Relaxed structures from a DFT study of a free-standing (010) film of 6 cation layers cut from polar orthorhombic (Pca21) Hf0.5Zr0.5O2; polar axis c, Hf and Zr in alternate planes, at +1.5% biaxial strain, bare

They can include metastable forms, forms that only their symmetry keeps from distorting, and reference structures, such as a clean host or a free molecule. Many lattices were held, and may come from another functional. Learned potentials proposed many of the starting structures, and made any amorphous part.

A bulk crystal (Hf0.5Zr0.5O2), relaxed in r2SCAN+rVV10 with the lattice of the film's plane held:
{"group": "Pc", "cell": {"a": 5.137, "b": 4.986, "c": 5.327, "beta": 90.21}, "sites": [["Hf", "2a", 0.2472, 0.2686, 0.5352], ["O", "2a", 0.1074, 0.0655, 0.8623], ["O", "2a", 0.4938, 0.4622, 0.2729], ["O", "2a", 0.6044, 0.0705, 0.6304], ["O", "2a", 0.9975, 0.4618, 0.2305], ["Zr", "2a", 0.7477, 0.2664, 0.9686]]}

A film (6 Hf, 24 O and 6 Zr atoms), relaxed in r2SCAN+rVV10:
36
Lattice="5.1374 0 0 -0.0191 5.3268 0 0 0 28.1" pbc="T T F"
O 4.636 0.838 7.008
O 2.059 1.738 6.994
Zr 3.7 2.275 7.955
Hf 1.13 0.343 8.052
O 5.02 3.883 8.794
O 2.429 4.114 8.797
O 2.504 1.319 9.424
O 5.088 1.353 9.422
Hf 1.201 2.906 10.22
Zr 3.755 5.084 10.231
O 3.096 3.337 11.174
O 0.543 4.622 11.193
O 0.59 1.977 11.947
O 3.145 0.657 11.968
Hf 1.247 0.21 12.907
Zr 3.807 2.47 12.902
O 5.078 3.923 13.834
O 2.489 4.082 13.834
O 5.088 1.259 14.266
O 2.499 1.418 14.266
Hf 1.237 2.873 15.193
Zr 3.797 5.134 15.199
O 3.136 3.321 16.132
O 0.581 4.641 16.153
O 3.105 0.675 16.926
O 0.552 1.959 16.907
Hf 1.211 0.244 17.88
Zr 3.764 2.422 17.869
O 2.494 3.983 18.676
O 5.079 4.018 18.678
O 5.03 1.221 19.306
O 2.438 1.452 19.303
Hf 1.121 3.007 20.048
Zr 3.69 4.939 20.144
O 4.627 3.504 21.092
O 2.05 4.402 21.106

A film (6 Hf, 24 O and 6 Zr atoms), relaxed in r2SCAN+rVV10:
36
Lattice="5.1374 0 0 -0.0191 5.3268 0 0 0 28.1" pbc="T T F"
O 4.635 0.837 6.991
O 2.058 1.738 6.977
Zr 3.7 2.274 7.937
Hf 1.13 0.342 8.034
O 5.02 3.883 8.776
O 2.428 4.114 8.779
O 2.504 1.318 9.406
O 5.088 1.353 9.404
Hf 1.201 2.906 10.201
Zr 3.755 5.084 10.213
O 3.095 3.338 11.157
O 0.542 4.621 11.175
O 3.146 0.657 11.95
O 0.59 1.976 11.928
Hf 1.248 0.21 12.888
Zr 3.809 2.471 12.883
O 5.081 3.921 13.817
O 2.492 4.086 13.818
O 5.089 1.257 14.247
O 2.5 1.423 14.246
Hf 1.238 2.876 15.175
Zr 3.797 5.136 15.182
O 3.13 3.326 16.122
O 0.574 4.639 16.143
O 3.093 0.675 16.898
O 0.539 1.964 16.881
Hf 1.206 0.25 17.865
Zr 3.765 2.425 17.854
O 2.399 4.002 18.658
O 4.983 4.013 18.667
O 5.098 1.335 19.306
O 2.506 1.357 19.288
Hf 1.233 3.006 20.038
Zr 3.801 4.957 20.14
O 2.797 3.572 21.11
O 0.237 4.349 21.123

A film (6 Hf, 24 O and 6 Zr atoms), relaxed in r2SCAN+rVV10:
36
Lattice="5.1374 0 0 -0.0191 5.3268 0 0 0 28.3" pbc="T T F"
O 3.942 0.902 7.027
O 1.365 1.672 7.008
Zr 2.934 2.279 7.997
Hf 0.371 0.338 8.095
O 1.683 4.037 8.792
O 4.276 3.957 8.795
O 4.306 1.29 9.494
O 1.721 1.376 9.487
Hf 0.389 2.915 10.242
Zr 2.951 5.059 10.246
O 3.704 3.412 11.226
O 1.118 4.542 11.248
O 3.079 0.738 12.049
O 0.518 1.889 12.027
Hf 1.258 0.228 13.03
Zr 3.818 2.431 13.028
O 2.483 3.993 13.875
O 5.072 4.002 13.878
O 2.493 1.329 14.425
O 5.082 1.338 14.422
Hf 1.248 2.892 15.27
Zr 3.808 5.095 15.273
O 3.069 3.402 16.251
O 0.508 4.553 16.273
O 3.713 0.75 17.074
O 1.127 1.879 17.053
Hf 0.398 0.252 18.059
Zr 2.959 2.397 18.054
O 1.711 4.04 18.814
O 4.295 3.955 18.807
O 4.285 1.295 19.505
O 1.691 1.375 19.508
Hf 0.361 3.004 20.206
Zr 2.924 4.944 20.303
O 3.931 3.567 21.273
O 1.353 4.339 21.292
